Relaxed point defects in Ti7Sn3O20 (Cmmm)

Each is one defect in a periodic cell, named by the atoms that it adds and removes. Nearby atoms may have rearranged, and its site needn't be the most stable one. Unless it was free, the lattice is the bulk crystal's, which may come from another functional.

Nb in place of one Sn atom (NbO80Sn11Ti28, charge +1), relaxed in r2SCAN:
120
Lattice="6.5727 -6.5723 0 -6.5727 -6.5723 0 0 0 -15.1533" pbc="T T T"
O 0.001 -11.833 -13.711
Ti 0 -9.859 -13.688
O -3.288 -8.543 -13.715
O 3.286 -8.544 -13.71
O -0.003 -7.884 -13.711
Ti -3.284 -6.572 -13.689
Ti 3.286 -6.572 -13.693
O -0.002 -5.26 -13.711
O -3.288 -4.601 -13.714
O 3.285 -4.6 -13.709
Ti 0 -3.286 -13.679
O 0.001 -1.312 -13.712
O -1.238 -9.86 -12.142
O 1.236 -9.857 -12.142
Sn -3.287 -9.848 -12.125
Sn -6.565 -6.573 -12.123
O -4.52 -6.572 -12.137
O -2.055 -6.572 -12.14
Sn -0.009 -6.572 -12.122
O 2.046 -6.573 -12.144
O 4.525 -6.572 -12.145
Sn -3.287 -3.295 -12.125
O -1.238 -3.284 -12.141
O 1.236 -3.287 -12.142
Ti 3.285 -6.574 -10.673
Ti -0.001 -9.854 -10.641
O 3.286 -8.537 -10.552
Ti -3.292 -6.572 -10.64
O 3.285 -4.606 -10.552
Ti -0.001 -3.286 -10.633
O 0.008 -11.83 -10.542
O -3.286 -8.53 -10.544
O -0.01 -7.888 -10.542
O -0.009 -5.257 -10.543
O -3.286 -4.613 -10.545
O 0.008 -1.315 -10.541
O -1.323 -9.857 -9.157
O 1.32 -9.861 -9.158
O 1.974 -6.572 -9.157
O 4.599 -6.571 -9.157
O -1.322 -3.289 -9.157
O 1.32 -3.283 -9.157
Ti 3.283 -9.847 -9.092
O -4.576 -6.571 -9.105
O -1.997 -6.571 -9.102
Ti 0.053 -6.571 -9.082
Ti 6.522 -6.566 -9.089
Ti 3.287 -3.3 -9.094
O -0.011 -11.908 -7.579
Sn -0.001 -9.858 -7.58
O -3.288 -8.597 -7.58
O 3.284 -8.622 -7.58
O 0.01 -7.809 -7.58
Nb -3.281 -6.579 -7.581
Sn 3.288 -6.573 -7.578
O 0.01 -5.336 -7.579
O -3.289 -4.546 -7.578
O 3.284 -4.522 -7.578
Sn 0 -3.286 -7.577
O -0.011 -1.236 -7.578
O -4.577 -6.572 -6.053
O -1.997 -6.571 -6.055
Ti 0.059 -6.573 -6.066
Ti 6.519 -6.579 -6.074
Ti -3.279 -3.28 -6.067
Ti 3.287 -3.304 -6.061
O -1.324 -9.855 -6.003
O 1.318 -9.859 -5.999
O 1.974 -6.571 -6.002
O 4.6 -6.572 -6
O -1.325 -3.288 -6.002
O 1.319 -3.283 -5.999
O 0.007 -11.828 -4.614
O -3.287 -8.53 -4.613
O 3.285 -8.535 -4.605
O -0.01 -7.886 -4.616
O -0.01 -5.257 -4.616
O -3.288 -4.612 -4.614
O 3.285 -4.606 -4.606
O 0.007 -1.315 -4.615
Ti 0.005 -9.864 -4.526
Ti -3.29 -6.574 -4.531
Ti 3.286 -6.578 -4.478
Ti 0.004 -3.285 -4.514
O -1.237 -9.859 -3.015
O 1.236 -9.856 -3.018
Sn -3.286 -9.849 -3.032
Sn -6.565 -6.571 -3.036
O -4.519 -6.572 -3.021
O -2.056 -6.572 -3.021
Sn -0.01 -6.572 -3.034
O 2.045 -6.571 -3.013
O 4.525 -6.571 -3.012
Sn -3.286 -3.295 -3.034
O -1.237 -3.285 -3.016
O 1.237 -3.288 -3.017
Ti -0.003 -9.858 -1.479
Ti -3.287 -6.572 -1.481
Ti 3.285 -6.572 -1.457
Ti -0.003 -3.286 -1.467
O 0.001 -11.832 -1.447
O -3.288 -8.543 -1.443
O 3.285 -8.544 -1.448
O -0.002 -7.885 -1.446
O -0.002 -5.26 -1.446
O -3.288 -4.601 -1.443
O 3.285 -4.599 -1.448
O 0.001 -1.311 -1.447
O -1.282 -9.86 -0.003
O 1.28 -9.856 -0.002
Ti 3.282 -9.855 -0.003
Ti -6.561 -6.572 -0.002
O -4.567 -6.572 -0.004
O -2.008 -6.572 -0.002
Ti -0.009 -6.572 -0.001
O 2.005 -6.572 -0.002
O 4.565 -6.572 -0.002
O -1.281 -3.284 -0.002
O 1.279 -3.288 -0.002
Ti 3.286 -3.289 -0.002

Nb in place of one Sn atom (NbO80Sn11Ti28, charge +1), loosely relaxed in HSE06:
120
Lattice="6.5727 -6.5723 0 -6.5727 -6.5723 0 0 0 -15.1533" pbc="T T T"
O 0.001 -11.838 -13.713
Ti -0.001 -9.858 -13.688
O -3.288 -8.548 -13.716
O 3.286 -8.55 -13.712
O -0.003 -7.878 -13.712
Ti -3.283 -6.571 -13.687
Ti 3.286 -6.572 -13.696
O -0.002 -5.266 -13.713
O -3.287 -4.596 -13.716
O 3.285 -4.594 -13.712
Ti -0.001 -3.286 -13.681
O 0.001 -1.306 -13.713
O -1.233 -9.859 -12.14
O 1.231 -9.856 -12.14
Sn -3.287 -9.848 -12.126
Sn -6.565 -6.572 -12.123
O -4.515 -6.572 -12.132
O -2.061 -6.572 -12.133
Sn -0.011 -6.571 -12.121
O 2.051 -6.572 -12.142
O 4.519 -6.572 -12.142
Sn -3.287 -3.295 -12.125
O -1.232 -3.284 -12.14
O 1.23 -3.287 -12.14
Ti 3.285 -6.574 -10.678
Ti -0.001 -9.853 -10.642
O 3.285 -8.542 -10.552
Ti -3.293 -6.571 -10.637
O 3.285 -4.602 -10.552
Ti -0.002 -3.286 -10.634
O 0.006 -11.834 -10.542
O -3.287 -8.534 -10.544
O -0.009 -7.882 -10.542
O -0.008 -5.262 -10.542
O -3.287 -4.609 -10.545
O 0.007 -1.309 -10.542
O -1.318 -9.857 -9.158
O 1.316 -9.86 -9.158
O 1.978 -6.572 -9.155
O 4.593 -6.571 -9.156
O -1.318 -3.288 -9.157
O 1.316 -3.284 -9.158
Ti 3.283 -9.847 -9.092
O -4.571 -6.571 -9.094
O -2.003 -6.571 -9.092
Ti 0.062 -6.57 -9.08
Ti 6.511 -6.567 -9.087
Ti 3.288 -3.3 -9.095
O -0.016 -11.913 -7.579
Sn 0 -9.858 -7.579
O -3.288 -8.597 -7.579
O 3.285 -8.63 -7.579
O 0.015 -7.803 -7.58
Nb -3.282 -6.58 -7.581
Sn 3.287 -6.574 -7.578
O 0.015 -5.341 -7.579
O -3.288 -4.548 -7.579
O 3.285 -4.515 -7.579
Sn 0 -3.286 -7.577
O -0.016 -1.231 -7.578
O -4.571 -6.572 -6.063
O -2.005 -6.572 -6.064
Ti 0.067 -6.574 -6.068
Ti 6.509 -6.577 -6.076
Ti -3.277 -3.281 -6.067
Ti 3.288 -3.306 -6.06
O -1.319 -9.857 -6.001
O 1.315 -9.859 -5.999
O 1.978 -6.572 -6.003
O 4.594 -6.573 -6.002
O -1.319 -3.287 -6.001
O 1.316 -3.285 -5.999
O 0.007 -11.834 -4.614
O -3.287 -8.535 -4.613
O 3.286 -8.541 -4.605
O -0.009 -7.881 -4.616
O -0.008 -5.262 -4.616
O -3.287 -4.609 -4.613
O 3.286 -4.603 -4.606
O 0.007 -1.31 -4.616
Ti 0.007 -9.864 -4.524
Ti -3.291 -6.575 -4.534
Ti 3.286 -6.58 -4.474
Ti 0.006 -3.285 -4.514
O -1.231 -9.859 -3.017
O 1.231 -9.857 -3.018
Sn -3.285 -9.849 -3.032
Sn -6.565 -6.572 -3.036
O -4.514 -6.572 -3.026
O -2.062 -6.572 -3.026
Sn -0.012 -6.572 -3.035
O 2.05 -6.572 -3.016
O 4.52 -6.572 -3.015
Sn -3.286 -3.295 -3.033
O -1.231 -3.285 -3.018
O 1.232 -3.287 -3.018
Ti -0.005 -9.858 -1.477
Ti -3.287 -6.572 -1.481
Ti 3.285 -6.572 -1.455
Ti -0.004 -3.286 -1.466
O 0.001 -11.838 -1.445
O -3.287 -8.547 -1.441
O 3.285 -8.55 -1.446
O -0.003 -7.878 -1.444
O -0.003 -5.266 -1.444
O -3.287 -4.596 -1.441
O 3.285 -4.594 -1.445
O 0.001 -1.305 -1.445
O -1.274 -9.859 -0.002
O 1.271 -9.856 -0.001
Ti 3.281 -9.854 -0.002
Ti -6.557 -6.572 -0.002
O -4.558 -6.572 -0.002
O -2.016 -6.572 -0.002
Ti -0.013 -6.572 -0.002
O 2.014 -6.572 -0.002
O 4.556 -6.572 -0.002
O -1.273 -3.284 -0.003
O 1.271 -3.287 -0.002
Ti 3.285 -3.289 -0.002

Nb in place of one Sn atom (NbO80Sn11Ti28, atomic moments summing to 0.9 μB), loosely relaxed in HSE06:
120
Lattice="6.5727 -6.5723 0 -6.5727 -6.5723 0 0 0 -15.1533" pbc="T T T"
O -4.573 -6.572 -15.128
O -2.001 -6.572 -15.129
O -0.008 -11.834 -13.71
Ti -0.003 -9.859 -13.687
O 3.286 -8.554 -13.71
O -3.287 -8.55 -13.716
O 0.006 -7.882 -13.71
Ti 3.286 -6.571 -13.717
O 0.006 -5.262 -13.71
O -3.287 -4.594 -13.716
O 3.286 -4.59 -13.71
Ti -0.003 -3.286 -13.684
O -0.008 -1.31 -13.71
Ti -3.287 -6.571 -13.641
Sn -3.287 -9.851 -12.125
O -1.233 -9.857 -12.143
O 1.231 -9.859 -12.143
Sn -6.565 -6.572 -12.123
O -4.517 -6.572 -12.142
O -2.057 -6.572 -12.141
Sn -0.01 -6.572 -12.123
O 2.048 -6.572 -12.141
O 4.523 -6.572 -12.141
Sn -3.287 -3.292 -12.125
O -1.233 -3.287 -12.142
O 1.231 -3.285 -12.143
Ti 3.285 -6.574 -10.691
Ti 0.001 -9.855 -10.644
O -3.287 -8.545 -10.551
O 3.286 -8.542 -10.555
Ti -3.286 -6.571 -10.571
O -3.287 -4.6 -10.552
O 3.286 -4.601 -10.555
Ti 0 -3.283 -10.642
O 0.003 -11.831 -10.549
O -0.004 -7.886 -10.549
O -0.004 -5.259 -10.549
O 0.003 -1.313 -10.549
O -1.316 -9.853 -9.164
O 1.315 -9.864 -9.164
O 1.977 -6.572 -9.167
O 4.595 -6.572 -9.167
O -1.316 -3.291 -9.163
O 1.315 -3.28 -9.164
Ti 3.286 -9.847 -9.094
O -4.571 -6.571 -9.133
O -2.003 -6.571 -9.133
Ti 0.049 -6.568 -9.089
Ti 6.521 -6.568 -9.089
Ti 3.287 -3.299 -9.098
O -0.032 -11.911 -7.592
Sn 0 -9.858 -7.584
O -3.287 -8.604 -7.585
O 3.285 -8.627 -7.585
O 0.031 -7.806 -7.591
Sn 3.285 -6.573 -7.591
O 0.031 -5.339 -7.592
O -3.287 -4.541 -7.585
O 3.285 -4.518 -7.584
Sn 0 -3.286 -7.584
O -0.032 -1.234 -7.592
Nb -3.289 -6.579 -7.513
O -4.635 -6.571 -6.141
O -1.94 -6.571 -6.142
Ti 0.076 -6.576 -6.079
Ti 6.493 -6.576 -6.079
Ti -3.282 -3.281 -6.062
Ti 3.289 -3.303 -6.057
O -1.315 -9.859 -6.004
O 1.313 -9.858 -6.003
O 1.985 -6.572 -6.007
O 4.586 -6.572 -6.008
O -1.315 -3.286 -6.004
O 1.313 -3.287 -6.003
O 0.01 -11.834 -4.614
O -3.287 -8.559 -4.618
O 3.286 -8.535 -4.606
O -0.013 -7.882 -4.615
O -0.012 -5.262 -4.614
O -3.287 -4.585 -4.617
O 3.286 -4.609 -4.607
O 0.01 -1.309 -4.615
Ti 0.005 -9.862 -4.522
Ti -3.287 -6.574 -4.537
Ti 3.285 -6.578 -4.464
Ti 0.005 -3.289 -4.52
Sn -3.287 -9.854 -3.034
O -1.231 -9.858 -3.016
O 1.231 -9.858 -3.017
Sn 0.002 -6.572 -3.031
O 2.05 -6.572 -3.017
O 4.521 -6.572 -3.017
Sn 6.569 -6.573 -3.031
Sn -3.287 -3.289 -3.035
O -1.232 -3.286 -3.016
O 1.231 -3.286 -3.017
O -4.549 -6.572 -2.936
O -2.025 -6.572 -2.936
Ti -0.006 -9.859 -1.471
Ti -3.287 -6.571 -1.548
Ti -0.007 -3.287 -1.469
O -0.014 -11.833 -1.435
O -3.287 -8.557 -1.434
O 3.285 -8.553 -1.446
O 0.013 -7.884 -1.435
Ti 3.286 -6.571 -1.422
O 0.013 -5.261 -1.435
O -3.287 -4.587 -1.434
O 3.285 -4.591 -1.446
O -0.014 -1.311 -1.434
O -1.273 -9.854 0
O 1.272 -9.862 0.001
Ti 3.278 -9.862 -0.003
Ti -6.473 -6.573 0
Ti -0.1 -6.573 0
O 2.026 -6.572 0.001
O 4.545 -6.572 0.001
O -1.273 -3.29 0
O 1.272 -3.282 0.001
Ti 3.278 -3.281 -0.003
